Relaxed structures from a DFT study of cyclo[C(CCH2)CHCH(O)CHCHCH] adsorbed on Mo(111)

They can include metastable forms and reference structures, such as a clean host or a free molecule. Learned potentials proposed many of the starting structures, and made any amorphous part.

A slab (C8H7Mo84O), relaxed in rev-vdW-DF2 with the first 42 atoms held:
100
Lattice="11.7814 0 0 -5.8907 10.203 0 0 0 25" pbc="T T F"
Mo 9.257 0.486 6
Mo 1.683 1.943 6
Mo 5.891 3.401 6
Mo -1.683 4.859 6
Mo 2.525 6.316 6
Mo 6.732 7.774 6
Mo -0.841 9.231 6
Mo 6.732 0.972 6.909
Mo -0.841 2.429 6.909
Mo 3.366 3.887 6.909
Mo 7.574 5.344 6.909
Mo 0 6.802 6.909
Mo 4.208 8.26 6.909
Mo -3.366 9.717 6.909
Mo 0 0 7.818
Mo 4.208 1.458 7.818
Mo 8.415 2.915 7.818
Mo 0.842 4.373 7.818
Mo 5.049 5.83 7.818
Mo -2.525 7.288 7.818
Mo 1.683 8.745 7.818
Mo 9.257 0.486 8.727
Mo 1.683 1.943 8.727
Mo 5.891 3.401 8.727
Mo -1.683 4.859 8.727
Mo 2.525 6.316 8.727
Mo 6.732 7.774 8.727
Mo -0.841 9.231 8.727
Mo 6.732 0.972 9.636
Mo -0.841 2.429 9.636
Mo 3.366 3.887 9.636
Mo 7.574 5.344 9.636
Mo 0 6.802 9.636
Mo 4.208 8.26 9.636
Mo -3.366 9.717 9.636
Mo 0 0 10.545
Mo 4.208 1.458 10.545
Mo 8.415 2.915 10.545
Mo 0.842 4.373 10.545
Mo 5.049 5.83 10.545
Mo -2.525 7.288 10.545
Mo 1.683 8.745 10.545
Mo 9.26 0.486 11.467
Mo 1.672 1.942 11.464
Mo 5.894 3.4 11.467
Mo -1.683 4.862 11.473
Mo 2.518 6.319 11.456
Mo 6.739 7.774 11.473
Mo -0.842 9.223 11.47
Mo 3.361 3.873 12.333
Mo 6.745 0.967 12.39
Mo -0.845 2.432 12.405
Mo 7.572 5.347 12.356
Mo -0.019 6.793 12.386
Mo 4.215 8.248 12.388
Mo -3.362 9.709 12.406
Mo 0.001 0.001 13.316
Mo 4.2 1.448 13.263
Mo 8.416 2.932 13.304
Mo 0.857 4.367 13.321
Mo 5.059 5.804 13.279
Mo -2.55 7.275 13.33
Mo 1.67 8.756 13.296
Mo 1.683 1.924 14.229
Mo 5.874 3.391 14.152
Mo -1.692 4.831 14.243
Mo 2.519 6.338 14.165
Mo -0.871 9.26 14.249
Mo 9.264 0.467 14.251
Mo 6.694 7.756 14.255
Mo 3.371 3.808 15.005
Mo -0.029 6.782 15.018
Mo 4.195 8.219 15.022
Mo 6.748 0.974 15.055
Mo -0.829 2.447 15.053
Mo 7.547 5.355 15.119
Mo -3.349 9.721 15.059
Mo 1.667 8.717 15.739
Mo 8.487 2.884 15.829
Mo 0.941 4.466 15.802
Mo 4.818 5.774 15.826
Mo -2.54 7.263 15.819
Mo 5.882 10.197 15.751
Mo 4.283 1.487 15.884
O 3.026 4.81 16.86
C 7.64 4.34 17.145
C 8.112 5.708 17.332
C 6.087 2.427 17.509
C 6.295 3.887 17.488
H -2.581 5.753 17.585
H 6.982 1.827 17.733
C 5.201 4.731 17.844
C 4.852 1.911 18.014
C 3.686 2.7 17.992
C 3.799 4.195 18.009
H 7.516 6.394 17.956
H 4.822 0.88 18.392
H 2.768 2.278 18.409
H 5.437 5.67 18.369
H 3.301 4.613 18.903

A slab (C8H7Mo84O), relaxed in rev-vdW-DF2 with the first 42 atoms held:
100
Lattice="11.7814 0 0 -5.8907 10.203 0 0 0 25" pbc="T T F"
Mo 9.257 0.486 6
Mo 1.683 1.943 6
Mo 5.891 3.401 6
Mo -1.683 4.859 6
Mo 2.525 6.316 6
Mo 6.732 7.774 6
Mo -0.841 9.231 6
Mo 6.732 0.972 6.909
Mo -0.841 2.429 6.909
Mo 3.366 3.887 6.909
Mo 7.574 5.344 6.909
Mo 0 6.802 6.909
Mo 4.208 8.26 6.909
Mo -3.366 9.717 6.909
Mo 0 0 7.818
Mo 4.208 1.458 7.818
Mo 8.415 2.915 7.818
Mo 0.842 4.373 7.818
Mo 5.049 5.83 7.818
Mo -2.525 7.288 7.818
Mo 1.683 8.745 7.818
Mo 9.257 0.486 8.727
Mo 1.683 1.943 8.727
Mo 5.891 3.401 8.727
Mo -1.683 4.859 8.727
Mo 2.525 6.316 8.727
Mo 6.732 7.774 8.727
Mo -0.841 9.231 8.727
Mo 6.732 0.972 9.636
Mo -0.841 2.429 9.636
Mo 3.366 3.887 9.636
Mo 7.574 5.344 9.636
Mo 0 6.802 9.636
Mo 4.208 8.26 9.636
Mo -3.366 9.717 9.636
Mo 0 0 10.545
Mo 4.208 1.458 10.545
Mo 8.415 2.915 10.545
Mo 0.842 4.373 10.545
Mo 5.049 5.83 10.545
Mo -2.525 7.288 10.545
Mo 1.683 8.745 10.545
Mo 9.259 0.484 11.469
Mo 1.679 1.948 11.471
Mo 5.893 3.397 11.46
Mo -1.685 4.865 11.475
Mo 2.522 6.314 11.469
Mo 6.727 7.774 11.461
Mo -0.845 9.226 11.469
Mo 3.357 3.874 12.342
Mo 6.743 0.95 12.388
Mo -0.834 2.435 12.413
Mo 7.577 5.349 12.387
Mo -0.004 6.791 12.356
Mo 4.199 8.254 12.397
Mo -3.367 9.718 12.383
Mo 11.771 0.002 13.303
Mo 4.204 1.477 13.3
Mo 8.421 2.915 13.308
Mo 0.836 4.404 13.303
Mo 5.034 5.808 13.303
Mo -2.528 7.284 13.312
Mo 1.663 8.715 13.316
Mo 9.252 0.491 14.245
Mo 1.663 1.99 14.242
Mo 5.912 3.391 14.178
Mo 2.518 6.293 14.196
Mo 6.7 7.774 14.223
Mo -0.845 9.244 14.205
Mo -1.661 4.854 14.257
Mo 6.737 0.946 15.027
Mo 7.544 5.364 15.024
Mo 4.178 8.233 15.025
Mo -3.369 9.748 15.003
Mo -0.839 2.433 15.057
Mo 3.386 3.868 15.051
Mo -0.067 6.832 15.102
Mo 8.403 2.89 15.746
Mo 5.873 10.164 15.741
Mo 4.239 1.44 15.762
Mo 5.097 5.746 15.806
Mo -2.656 7.361 15.803
Mo 1.668 8.703 15.863
Mo 0.968 4.395 15.966
O 4.161 4.164 17.014
H 3.027 6.499 17.187
C 0.553 7.306 17.199
C -0.874 7.5 17.231
H -1.237 8.548 17.302
C 2.379 5.663 17.492
C 1.025 5.996 17.696
H 2.391 2.305 17.908
C 2.044 3.344 17.865
H -1.479 6.802 17.853
C 3.075 4.43 17.965
C 0.156 4.911 18.087
C 0.695 3.602 18.184
H -0.9 5.064 18.297
H 0.023 2.77 18.4
H 3.582 4.51 18.952

A slab (C8H7Mo84O), relaxed in rev-vdW-DF2 with the first 42 atoms held:
100
Lattice="11.7814 0 0 -5.8907 10.203 0 0 0 25" pbc="T T F"
Mo 9.257 0.486 6
Mo 1.683 1.943 6
Mo 5.891 3.401 6
Mo -1.683 4.859 6
Mo 2.525 6.316 6
Mo 6.732 7.774 6
Mo -0.841 9.231 6
Mo 6.732 0.972 6.909
Mo -0.841 2.429 6.909
Mo 3.366 3.887 6.909
Mo 7.574 5.344 6.909
Mo 0 6.802 6.909
Mo 4.208 8.26 6.909
Mo -3.366 9.717 6.909
Mo 0 0 7.818
Mo 4.208 1.458 7.818
Mo 8.415 2.915 7.818
Mo 0.842 4.373 7.818
Mo 5.049 5.83 7.818
Mo -2.525 7.288 7.818
Mo 1.683 8.745 7.818
Mo 9.257 0.486 8.727
Mo 1.683 1.943 8.727
Mo 5.891 3.401 8.727
Mo -1.683 4.859 8.727
Mo 2.525 6.316 8.727
Mo 6.732 7.774 8.727
Mo -0.841 9.231 8.727
Mo 6.732 0.972 9.636
Mo -0.841 2.429 9.636
Mo 3.366 3.887 9.636
Mo 7.574 5.344 9.636
Mo 0 6.802 9.636
Mo 4.208 8.26 9.636
Mo -3.366 9.717 9.636
Mo 0 0 10.545
Mo 4.208 1.458 10.545
Mo 8.415 2.915 10.545
Mo 0.842 4.373 10.545
Mo 5.049 5.83 10.545
Mo -2.525 7.288 10.545
Mo 1.683 8.745 10.545
Mo 9.257 0.49 11.472
Mo 1.679 1.938 11.46
Mo 5.891 3.399 11.463
Mo -1.686 4.855 11.461
Mo 2.529 6.326 11.462
Mo 6.737 7.775 11.472
Mo -0.846 9.232 11.472
Mo 3.355 3.893 12.339
Mo 6.724 0.968 12.396
Mo -0.844 2.418 12.396
Mo 7.576 5.347 12.374
Mo 0 6.802 12.389
Mo 4.213 8.261 12.4
Mo -3.362 9.72 12.383
Mo 4.169 1.443 13.299
Mo 8.429 2.903 13.31
Mo 0.847 4.376 13.26
Mo 5.035 5.814 13.305
Mo -2.529 7.308 13.308
Mo 1.684 8.752 13.306
Mo -5.878 10.201 13.3
Mo 1.669 1.945 14.175
Mo 5.88 3.381 14.188
Mo -1.661 4.848 14.219
Mo 2.516 6.312 14.225
Mo 6.712 7.78 14.217
Mo -0.856 9.253 14.25
Mo 9.267 0.489 14.26
Mo 6.688 0.983 15.026
Mo 3.332 3.895 15.04
Mo 7.571 5.339 14.997
Mo -0.006 6.81 15.013
Mo 4.212 8.226 15.035
Mo -0.837 2.472 15.111
Mo -3.368 9.681 15.174
Mo 1.683 8.75 15.74
Mo 8.368 2.931 15.755
Mo 0.83 4.411 15.811
Mo 5.068 5.795 15.772
Mo -2.526 7.206 15.79
Mo 5.864 10.201 15.848
Mo 4.165 1.576 15.86
O 3.959 3.426 17.007
C -4.459 9.626 17.249
H -3.842 7.606 17.401
C -3.417 8.657 17.351
C 1.566 0.807 17.604
C 0.325 1.537 17.625
C 2.852 1.475 17.71
C 0.346 2.973 17.739
C 1.594 3.692 17.775
H -0.557 1.006 18.022
C 2.91 2.969 17.957
H -0.549 3.459 18.138
H -2.617 8.821 18.092
H 3.574 0.892 18.314
H 1.544 4.668 18.288
H 3.326 3.214 18.954

A slab (C8H7Mo84O), relaxed in rev-vdW-DF2 with the first 42 atoms held:
100
Lattice="11.7814 0 0 -5.8907 10.203 0 0 0 25" pbc="T T F"
Mo 9.257 0.486 6
Mo 1.683 1.943 6
Mo 5.891 3.401 6
Mo -1.683 4.859 6
Mo 2.525 6.316 6
Mo 6.732 7.774 6
Mo -0.841 9.231 6
Mo 6.732 0.972 6.909
Mo -0.841 2.429 6.909
Mo 3.366 3.887 6.909
Mo 7.574 5.344 6.909
Mo 0 6.802 6.909
Mo 4.208 8.26 6.909
Mo -3.366 9.717 6.909
Mo 0 0 7.818
Mo 4.208 1.458 7.818
Mo 8.415 2.915 7.818
Mo 0.842 4.373 7.818
Mo 5.049 5.83 7.818
Mo -2.525 7.288 7.818
Mo 1.683 8.745 7.818
Mo 9.257 0.486 8.727
Mo 1.683 1.943 8.727
Mo 5.891 3.401 8.727
Mo -1.683 4.859 8.727
Mo 2.525 6.316 8.727
Mo 6.732 7.774 8.727
Mo -0.841 9.231 8.727
Mo 6.732 0.972 9.636
Mo -0.841 2.429 9.636
Mo 3.366 3.887 9.636
Mo 7.574 5.344 9.636
Mo 0 6.802 9.636
Mo 4.208 8.26 9.636
Mo -3.366 9.717 9.636
Mo 0 0 10.545
Mo 4.208 1.458 10.545
Mo 8.415 2.915 10.545
Mo 0.842 4.373 10.545
Mo 5.049 5.83 10.545
Mo -2.525 7.288 10.545
Mo 1.683 8.745 10.545
Mo 9.252 0.491 11.466
Mo 1.687 1.947 11.47
Mo 5.893 3.401 11.467
Mo -1.685 4.855 11.47
Mo 2.522 6.316 11.461
Mo 6.736 7.773 11.467
Mo -0.842 9.234 11.469
Mo 4.212 8.26 12.319
Mo 6.734 0.973 12.399
Mo -0.832 2.424 12.362
Mo 3.372 3.886 12.387
Mo 7.563 5.331 12.402
Mo -0.003 6.8 12.384
Mo -3.368 9.716 12.405
Mo 11.76 0.003 13.276
Mo 4.209 1.461 13.306
Mo 8.43 2.917 13.32
Mo 0.823 4.346 13.309
Mo 5.046 5.849 13.298
Mo -2.536 7.275 13.306
Mo 1.686 8.742 13.307
Mo 9.276 0.493 14.195
Mo 1.649 1.905 14.244
Mo -1.701 4.845 14.232
Mo 2.511 6.286 14.189
Mo 6.717 7.78 14.213
Mo 5.88 3.428 14.263
Mo -0.848 9.226 14.251
Mo 6.749 0.97 15.025
Mo 3.368 3.9 15.022
Mo 0 6.798 15.015
Mo 4.169 8.225 15.015
Mo -3.356 9.705 15.027
Mo -0.865 2.436 15.123
Mo 7.518 5.325 15.062
Mo 4.236 1.474 15.743
Mo -2.513 7.273 15.742
Mo 8.387 2.896 15.831
Mo 0.88 4.404 15.753
Mo 1.696 8.661 15.776
Mo 5.006 5.855 15.889
Mo 5.866 10.197 15.906
O 10.072 2.504 17.071
C 4.012 7.859 17.122
H 8.926 0.119 17.214
C 9.991 0.118 17.49
H 3.184 5.916 17.586
C 4.748 9.06 17.614
C 0.221 1.33 17.897
C 3.917 6.688 17.868
C 6.14 9.062 17.94
C 10.506 1.433 17.993
H 0.793 2.259 17.989
H 6.693 8.127 18.023
C 0.903 0.113 18.092
H 1.981 0.127 18.265
H 4.327 6.61 18.883
H 10.107 1.757 18.979

A slab (C8H7Mo84O), relaxed in rev-vdW-DF2 with the first 42 atoms held:
100
Lattice="11.7814 0 0 -5.8907 10.203 0 0 0 25" pbc="T T F"
Mo 9.257 0.486 6
Mo 1.683 1.943 6
Mo 5.891 3.401 6
Mo -1.683 4.859 6
Mo 2.525 6.316 6
Mo 6.732 7.774 6
Mo -0.841 9.231 6
Mo 6.732 0.972 6.909
Mo -0.841 2.429 6.909
Mo 3.366 3.887 6.909
Mo 7.574 5.344 6.909
Mo 0 6.802 6.909
Mo 4.208 8.26 6.909
Mo -3.366 9.717 6.909
Mo 0 0 7.818
Mo 4.208 1.458 7.818
Mo 8.415 2.915 7.818
Mo 0.842 4.373 7.818
Mo 5.049 5.83 7.818
Mo -2.525 7.288 7.818
Mo 1.683 8.745 7.818
Mo 9.257 0.486 8.727
Mo 1.683 1.943 8.727
Mo 5.891 3.401 8.727
Mo -1.683 4.859 8.727
Mo 2.525 6.316 8.727
Mo 6.732 7.774 8.727
Mo -0.841 9.231 8.727
Mo 6.732 0.972 9.636
Mo -0.841 2.429 9.636
Mo 3.366 3.887 9.636
Mo 7.574 5.344 9.636
Mo 0 6.802 9.636
Mo 4.208 8.26 9.636
Mo -3.366 9.717 9.636
Mo 0 0 10.545
Mo 4.208 1.458 10.545
Mo 8.415 2.915 10.545
Mo 0.842 4.373 10.545
Mo 5.049 5.83 10.545
Mo -2.525 7.288 10.545
Mo 1.683 8.745 10.545
Mo 9.253 0.483 11.475
Mo 1.679 1.944 11.473
Mo 5.89 3.39 11.462
Mo -1.68 4.852 11.469
Mo 2.517 6.315 11.458
Mo 6.738 7.78 11.464
Mo -0.84 9.229 11.47
Mo 6.728 0.949 12.397
Mo -0.852 2.427 12.409
Mo 3.362 3.871 12.364
Mo 7.577 5.345 12.378
Mo -0.013 6.786 12.388
Mo 4.211 8.277 12.382
Mo -3.358 9.713 12.388
Mo 5.034 5.815 13.24
Mo 11.761 0.004 13.308
Mo 4.196 1.476 13.301
Mo 8.394 2.892 13.313
Mo 0.852 4.36 13.307
Mo -2.507 7.271 13.299
Mo 1.672 8.76 13.31
Mo 5.874 3.437 14.137
Mo 2.565 6.314 14.104
Mo 6.721 7.759 14.233
Mo 9.218 0.491 14.289
Mo 1.688 1.943 14.253
Mo -1.692 4.834 14.277
Mo -0.815 9.198 14.267
Mo -0.851 2.435 15.048
Mo 7.564 5.34 15.012
Mo -3.386 9.683 14.999
Mo 6.683 0.98 15.129
Mo 0.018 6.753 15.082
Mo 4.214 8.266 15.063
Mo 3.376 3.926 15.162
Mo -2.549 7.279 15.745
Mo 0.01 0.034 15.752
Mo 4.188 1.375 15.822
Mo 8.347 2.939 15.777
Mo 0.869 4.348 15.779
Mo 1.659 8.674 15.785
Mo 5.107 5.957 15.879
O 1.298 6.89 16.916
C 4.475 2.988 17.021
C 5.839 2.361 17.129
H 6.615 3.191 17.068
C 2.644 4.752 17.286
C 4.093 4.308 17.426
C 3.682 7.068 17.436
C 2.413 6.241 17.625
H 3.527 8.148 17.63
H 2.018 4.084 17.927
C 5.089 5.171 18.046
H 6 1.823 18.078
C 4.871 6.563 18.074
H 5.981 4.723 18.48
H 5.615 7.239 18.499
H 2.11 6.31 18.69
